Relaxed surfaces of GeSb (R3m)

Miller indices refer to the conventional cell with roughly a = 4.1 Å, c = 34.2 Å. A slab's termination, or an adsorbate's site, needn't be the most stable one. Unless it was free, the lattice is the bulk crystal's, which may come from another functional.

A (0001) slab (3 Ge and 3 Sb atoms), relaxed in r2SCAN with the first 2 atoms held:
6
Lattice="4.1206 0 0 -2.0603 3.5686 0 0 0 22.8027" pbc="T T F"
Ge 2.06 1.19 10.809
Sb 0 2.379 12.03
Sb 0 0 7.149
Ge 2.06 1.19 8.364
Ge 0 0 14.498
Sb 2.06 1.19 15.722

A (0001) slab (3 Ge and 3 Sb atoms), relaxed in r2SCAN with the first 2 atoms held:
6
Lattice="4.1206 0 0 -2.0603 3.5686 0 0 0 23.1293" pbc="T T F"
Sb 0 2.379 11.099
Ge 0 0 12.314
Ge 0 0 7.05
Sb 2.06 1.19 8.258
Ge 0 0 14.762
Sb 2.06 1.19 15.975
